Relaxed structures: amorphous Ge34As19Sb7S40

A learned potential made each cell by melting and quenching, and set its density. DFT then relaxed only the atoms.

A cell of the glass (As15Ge27S32Sb5), relaxed in r2SCAN-D3:
79
Lattice="12.6589 0 0 0 12.6589 0 0 0 12.6589" pbc="T T T"
As 4.25 0.399 0.23
As 0.588 0.82 0.517
As 12.097 9.469 0.715
Ge 9.084 6.897 0.861
As 11.454 11.834 0.859
S 9.641 2.068 1.249
S 1.938 6.783 1.217
S 9.853 9.223 1.391
S 6.573 10.032 1.54
Ge 12.559 5.968 1.673
Ge 7.064 12.369 1.866
Sb 3.758 2.359 2.013
S 12.436 3.821 2.043
Ge 1.637 0.881 2.746
S 2.221 11.336 2.69
Ge 10.206 3.588 2.981
Ge 12.565 9.044 3.187
Ge 2.96 6.803 3.282
S 11.479 7.001 3.292
S 5.549 0.328 3.634
S 8.758 12.152 3.591
Sb 5.718 6.698 3.769
S 2.223 4.777 3.978
Ge 7.532 1.339 4.543
S 11.21 10.155 4.537
S 10.903 1.946 4.642
Ge 8.384 10.056 4.61
As 1.73 8.442 4.71
Sb 5.596 10.359 4.736
Ge 0.329 0.971 4.848
S 5.61 4.668 5.103
Sb 2.554 10.93 5.13
Ge 3.49 4.524 5.8
S 5.456 7.998 5.76
Ge 12.651 11.334 5.845
Ge 0.394 6.454 5.99
S 10.549 4.967 6.059
S 3.439 2.424 6.382
Ge 1.155 2.373 6.731
Ge 7.299 0.126 6.825
S 8.983 11.207 6.83
Ge 11.123 2.88 6.895
As 5.315 11.416 7.193
S 2.443 5.776 7.359
S 11.845 7.82 7.575
S 8.329 3.167 7.878
Ge 10.568 6.082 7.975
Ge 11.804 12.5 7.986
S 1.321 0.688 8.225
S 2.572 9.201 8.223
Ge 4.164 7.336 8.351
S 8.456 6.584 8.508
As 6.095 9.537 8.581
Sb 8.782 9.816 8.937
As 7.732 1.28 8.96
Ge 7.697 4.659 9.412
S 11.742 4.698 9.361
As 5.339 1.782 9.53
As 5.225 4.256 9.527
S 11.983 10.748 9.611
Ge 3.079 11.104 9.662
Ge 1.34 8.268 10.16
S 11.001 1.389 10.533
S 3.407 6.992 10.636
S 5.325 10.341 10.563
As 8.379 11.611 10.968
Ge 10.81 11.912 11.138
Ge 10.834 4.497 11.36
As 2.368 1.195 11.465
S 8.599 4.349 11.454
S 7.864 7.743 11.709
S 2.118 10.038 11.677
As 5.963 1.861 11.928
As 4.889 4.129 12.014
Ge 4.087 8.735 12.102
As 2.548 3.511 12.401
S 11.359 6.487 12.403
Ge 11.371 2.381 12.565
Ge 8.073 9.773 12.576

A cell of the glass (As16Ge28S33Sb6), relaxed in r2SCAN-D3:
83
Lattice="12.8752 0 0 0 12.8752 0 0 0 12.8752" pbc="T T T"
S 7.086 2.199 0.142
Ge 12.795 5.173 0.118
S 10.523 0.425 0.539
S 10.701 5.883 0.505
Ge 4.477 10.774 0.737
S 9.264 9.214 0.962
S 3.892 0.426 1.281
Sb 3.089 6.175 1.301
Ge 8.648 1.212 1.408
Ge 4.469 3.729 1.466
Ge 1.785 12.445 1.526
Ge 7.374 6.27 1.638
S 2.231 10.212 1.732
Sb 11.018 11.245 1.805
S 5.945 8.035 1.925
As 1.312 2.813 2.436
As 0.832 5.229 2.396
As 7.441 12.296 2.462
S 9.416 2.85 2.759
S 6.119 4.777 2.904
Ge 9.665 8.366 3.075
S 8.945 6.298 3.305
S 11.826 8.583 3.385
Sb 4.118 7.512 3.508
As 0.319 12.646 3.544
As 3.956 0.661 3.607
As 3.398 3.065 3.673
Ge 7.478 3.175 3.774
As 9.398 11.87 3.873
Ge 6.369 0.988 3.997
As 12.745 2.039 4.308
As 8.278 9.773 4.471
S 2.611 9.856 5.259
Ge 1.579 6.696 5.496
Ge 1.477 11.765 5.544
S 7.759 3.908 5.884
S 6.623 0.487 6.107
Sb 11.925 8.458 6.084
S 10.25 1.267 6.175
S 0.137 5.032 6.216
S 6.15 7.794 6.297
Sb 1.652 2.476 6.407
Ge 9.613 5.487 6.4
S 2.896 0.285 6.517
As 9.461 9.497 6.554
As 12.593 11.106 7.107
Ge 8.145 1.913 7.246
Ge 8.219 7.515 7.302
Ge 2.823 9.469 7.488
Ge 11.516 0.469 7.75
S 2.8 7.136 7.653
As 4.585 3.15 8.022
Ge 5.118 6.814 7.999
S 4.632 10.467 8.232
S 10.182 4.351 8.335
S 0.271 1.815 8.41
Ge 12.165 5.384 8.35
S 11.651 7.559 8.5
S 8.064 11.947 8.523
As 6.308 4.728 8.691
As 1.089 10.341 8.935
Ge 3.166 11.982 9.362
Ge 9.968 12.685 9.499
Ge 4.958 1.163 9.621
Ge 7.56 8.241 9.636
Ge 3.447 3.988 10.07
Ge 0.917 4.674 10.183
As 5.228 7.802 10.268
Ge 8.104 10.566 10.299
S 9.407 1.601 10.622
S 10.361 10.75 10.626
Ge 7.202 1.02 11.026
As 5.531 5.414 10.969
S 8.891 6.962 10.967
S 3.647 2.143 11.286
S 0.837 6.574 11.487
S 3.473 10.619 11.5
S 12.816 3.331 11.745
S 7.073 11.703 11.91
Ge 7.893 5.063 12.197
Sb 10.836 8.007 12.203
Ge 1.261 10.229 12.271
S 0.705 12.56 12.51

A cell of the glass (As16Ge28S33Sb6), relaxed in r2SCAN-D3:
83
Lattice="12.8752 0 0 0 12.8752 0 0 0 12.8752" pbc="T T T"
S 7.777 6.955 0.325
As 6.033 0.738 0.357
As 6.038 3.178 0.363
S 11.347 6.189 0.435
Ge 3.561 0.504 0.613
S 0.882 9.112 0.787
Ge 2.415 5.875 0.946
S 5.095 9.597 1.004
As 10.52 9.771 1.025
As 8.251 10.603 1.161
S 11.775 1.078 1.807
As 2.398 3.609 2.01
Sb 6.99 8.482 2.123
As 4.869 3.778 2.462
Sb 3.276 9.384 2.63
S 3.346 6.907 2.72
S 8.525 2.453 2.82
S 3.237 0.317 2.895
Ge 9.961 0.745 3.134
As 10.961 8.595 3.225
Ge 12.796 2.423 3.354
As 11.81 4.667 3.382
Ge 8.552 11.571 3.358
As 5.108 1.431 3.56
S 8.115 5.759 4.025
As 12.014 10.618 4.135
Ge 6.353 12.045 4.536
Sb 9.554 3.866 4.558
Ge 5.161 9.813 4.652
As 9.753 9.997 4.83
S 10.732 1.104 5.223
Ge 0.264 1.067 5.474
S 3.875 4.424 5.471
S 12.538 5.089 5.453
S 5.929 7.522 5.451
Ge 4.657 2.352 5.911
S 2.093 7.235 5.968
Ge 7.135 5.497 6.113
Ge 0.006 9.963 6.37
Sb 7.236 2.097 6.63
S 7.097 12.488 6.631
Ge 12.638 3.226 6.791
S 4.064 10.074 6.839
S 3.184 1.019 6.962
Ge 2.976 5.583 7.185
S 8.884 6.476 7.399
Ge 5.322 8.264 7.39
Ge 1.995 8.933 7.403
S 11.584 8.629 7.613
S 12.488 11.885 7.55
As 10.514 3.405 8.064
Ge 1.343 4.225 8.39
S 7.035 9.251 8.438
S 4.428 6.652 8.65
As 10.041 1.075 8.771
Ge 2.645 2.249 8.774
Ge 1.66 11.814 8.884
Ge 11.132 10.388 9.038
Ge 7.781 1.949 9.282
Sb 7.871 6.8 9.528
S 4.898 12.172 9.742
S 4.576 2.83 9.795
S 1.245 0.951 9.951
Ge 2.221 8.637 10.067
S 7.638 3.998 10.24
As 11.18 3.863 10.423
S 0.465 10.328 10.417
S 0.452 7.03 10.532
S 9.912 7.863 10.453
Sb 5.941 10.149 10.557
Ge 6.606 0.375 10.807
Ge 0.725 4.579 10.784
S 7.991 11.437 10.834
As 11.095 1.417 11.026
Ge 4.061 3.56 11.868
S 3.808 5.809 12.022
Ge 9.057 3.842 12.157
S 9.183 1.496 12.275
S 2.898 11.478 12.586
Ge 9.819 7.741 12.706
Ge 0.553 11.31 12.669
As 2.117 2.384 12.787
Ge 0.458 7.123 12.821

A cell of the glass (As15Ge27S32Sb5), relaxed in r2SCAN-D3:
79
Lattice="12.6589 0 0 0 12.6589 0 0 0 12.6589" pbc="T T T"
S 4.396 7.323 0.071
S 7.234 4.957 0.221
S 11.861 0.078 0.582
As 11.485 4.142 0.592
Ge 6.216 10.542 0.926
Ge 11.398 10.472 0.872
S 0.789 9.471 1.117
Sb 7.782 0.157 1.208
S 3.881 3.917 1.262
Ge 1.862 11.509 1.404
Sb 10.944 6.551 1.561
As 7.487 8.462 1.569
As 9.556 3.201 1.91
Ge 5.788 4.755 1.978
As 4.051 10.38 2.19
S 0.979 2.795 2.49
S 0.472 6.206 2.601
Ge 12.437 0.991 2.702
S 10.389 10.402 2.891
Ge 5.903 7.113 2.977
As 3.667 8.19 3.112
Ge 6.477 1.235 3.374
As 10.165 1.375 3.463
Ge 9.465 5.209 3.529
S 1.054 12.006 3.512
S 6.718 3.471 3.615
S 4.28 0.93 3.663
Ge 0.88 8.055 3.678
Ge 4.472 11.45 4.33
Ge 11.63 9.529 4.543
Ge 0.986 3.787 4.659
As 6.762 10.629 4.673
S 11.26 4.694 5.002
S 6.74 6.804 5.037
As 7.635 0.178 5.324
Ge 10.891 2.541 5.536
S 1.815 7.111 5.527
S 10.025 8.304 5.482
Ge 3.554 8.525 5.558
S 0.291 1.918 6.011
As 2.985 10.833 6.203
S 12.142 10.82 6.297
As 5.504 7.603 6.744
As 7.719 3.246 6.933
As 6.58 9.813 7.029
Sb 5.873 1.094 7.109
Sb 9.957 10.088 7.294
S 9.685 2.202 7.394
As 4.736 11.083 7.875
S 9.452 6.325 7.961
As 0.427 7.788 8.234
S 2.344 4.344 8.436
Ge 10.729 8.005 8.83
S 7.263 0.232 9.072
As 6.772 3.989 9.077
Ge 1.121 2.432 9.179
Ge 0.787 5.639 9.304
S 11.838 4.066 9.353
S 3.528 7.764 9.453
Ge 8.5 5.559 9.806
S 10.56 11.368 10.091
S 7.296 7.405 10.347
Ge 7.56 2.065 10.36
S 1.524 11.678 10.401
Ge 5.13 12.432 10.516
Sb 1.425 8.574 10.609
Ge 12.189 0.249 10.671
S 9.639 2.1 11.04
Ge 3.65 6.044 10.965
Ge 10.263 4.282 11.123
S 10.798 7.897 11.081
S 5.561 10.392 11.418
S 1.322 6.079 11.513
S 1.962 2.461 11.562
Ge 4.206 3.474 11.638
Ge 9.681 9.903 11.692
Ge 2.827 0.223 11.846
S 6.32 1.345 12.222
Ge 6.591 7.087 12.427

A cell of the glass (As14Ge27S31Sb6), relaxed in r2SCAN-D3:
78
Lattice="12.6156 0 0 0 12.6156 0 0 0 12.6156" pbc="T T T"
Ge 1.316 12.483 0.003
As 4.714 4.8 0.089
Ge 4.957 1.306 0.243
S 10.049 9.914 0.435
As 3.116 10.806 0.549
S 6.462 10.132 0.694
S 8.803 0.47 0.853
S 10.237 6.319 1.192
Ge 8.931 8.141 1.389
Ge 5.581 6.691 1.488
Ge 0.375 8.717 1.525
S 12.487 0.224 1.651
As 0.221 4.345 1.724
Ge 8.724 4.679 1.687
Ge 1.529 6.434 1.744
Ge 2.075 2.791 1.823
S 4.294 12.303 1.775
As 4.237 3.843 2.298
S 2.21 9.883 2.387
S 7.08 5.639 2.873
S 9.562 3.225 3.091
As 1.415 0.828 3.237
As 3.422 5.964 3.263
S 8.658 8.867 3.494
S 7.006 0.288 3.594
Sb 6.237 8.697 3.682
Ge 0.041 4.101 4.201
Ge 10.246 5.13 4.356
S 0.001 1.874 4.636
S 12.122 8.497 4.569
Ge 6.09 11.205 4.656
Ge 2.276 4.771 5.147
Sb 5.822 3.686 5.3
As 3.837 11.899 5.348
Ge 8.25 0.829 5.49
S 3.478 2.886 5.467
Sb 12.588 10.613 5.78
Ge 6.688 7.501 6.143
S 9.086 4.593 6.325
S 7.849 11.104 6.283
Sb 2.702 9.678 6.408
Ge 11.383 7.532 6.484
S 5.451 5.673 6.779
Ge 9.002 6.783 6.791
S 6.365 1.693 6.867
As 12.329 5.391 7.325
As 2.132 5.921 7.328
Ge 4.705 0.099 7.463
S 5.936 8.718 7.977
Ge 6.402 10.925 8.039
As 12.057 9.239 8.064
S 0.854 2.338 8.399
S 10.418 0.782 8.571
S 2.874 10.333 8.763
Ge 2.245 4.072 9.011
Sb 8.335 1.725 9.432
S 4.227 3.169 9.37
Sb 8.582 7.202 9.393
As 10.032 9.504 9.419
Ge 3.361 0.961 9.464
As 12.094 6.303 9.672
Ge 2.078 8.325 9.788
Ge 12.051 1.478 9.96
S 10.093 5.375 10.116
Ge 7.294 11.968 10.147
S 0.182 12.13 10.713
S 5.128 12.479 10.9
As 1.046 4.85 10.98
S 3.861 7.81 11.212
Ge 11.227 8.307 11.346
S 11.353 2.691 11.697
S 0.725 9.243 11.707
Ge 9.217 2.009 11.891
Ge 2.731 6.168 12.226
S 2.501 1.863 12.347
S 7.93 3.787 12.436
Ge 8.248 11.204 12.378
As 6.996 8.067 12.544

A cell of the glass (As16Ge28S33Sb6), relaxed in r2SCAN-D3:
83
Lattice="12.8752 0 0 0 12.8752 0 0 0 12.8752" pbc="T T T"
As 0.434 12.519 -0.001
S 2.767 5.437 0.51
S 1.819 8.755 0.495
S 10.197 1.869 0.713
S 10.093 5.532 0.729
Ge 0.569 6.638 0.755
Ge 3.857 11.886 0.824
Sb 9.761 10.737 0.889
Ge 12.458 1.66 1.09
S 6.155 11.777 1.108
S 11.266 8.877 1.412
Ge 7.791 6.05 1.501
S 4.808 7.984 2.034
S 7.693 3.697 2.128
Ge 3.201 9.691 2.26
Ge 10.029 3.634 2.449
S 4.606 2.065 2.553
S 10.907 11.978 2.775
Sb 3.368 5.698 2.916
Ge 12.462 10.106 2.958
Ge 6.618 12.014 3.243
S 1.724 0.013 3.616
As 1.204 7.184 3.647
S 7.897 10.221 3.615
S 8.031 0.773 3.679
Sb 12.772 1.673 3.792
Ge 6.521 2.637 3.931
As 1.483 3.801 4.009
Ge 3.657 0.98 4.228
As 2.171 9.235 4.551
S 4.871 11.984 4.684
Ge 9.496 11.465 4.781
S 11.071 9.274 4.929
Ge 9.605 7.383 5.303
S 9.804 3.8 5.494
Ge 0.574 5.598 5.451
As 6.153 7.861 5.556
Ge 2.879 2.802 5.797
Ge 7.534 4.14 6.133
Ge 3.746 8.188 6.173
S 4.197 4.553 6.324
Ge 11.075 5.497 6.396
As 7.03 9.797 6.837
S 12.578 11.752 6.82
Ge 2.578 6.086 6.877
Ge 11.224 9.894 7.205
As 7.212 6.451 7.312
Ge 12.12 2.41 7.402
S 12.782 8.117 7.549
S 1.747 2.259 7.628
As 8.868 8.312 7.602
As 5.747 1.114 8.022
S 3.562 9.589 7.953
S 11.742 4.526 8.326
As 6.842 3.279 8.443
As 7.931 0.031 8.548
Ge 5.638 9.143 8.76
Ge 12.707 12.095 8.971
S 2.323 6.133 9.13
As 5.611 6.712 9.161
S 12.094 1.302 9.627
Sb 1.097 8.245 9.636
As 8.59 2.14 9.716
S 1.902 11.975 9.655
Ge 1.842 3.435 10.043
S 9.264 6.117 10.2
S 11.455 10.652 10.233
Sb 4.725 1.223 10.54
S 4.079 3.568 10.466
Ge 1.364 0.959 10.92
Ge 7.271 6.801 10.925
Ge 6.135 10.314 10.891
As 7.809 12.133 10.896
S 12.642 6.633 11.262
As 7.11 1.489 11.68
Ge 10.435 7.402 11.772
S 4.096 10.399 11.818
As 11.042 12.238 11.859
Ge 10.797 3.692 11.98
S 7.343 8.773 12.057
S 6.469 5.437 12.496
Sb 4.005 7.584 12.594
S 0.164 3.508 12.841
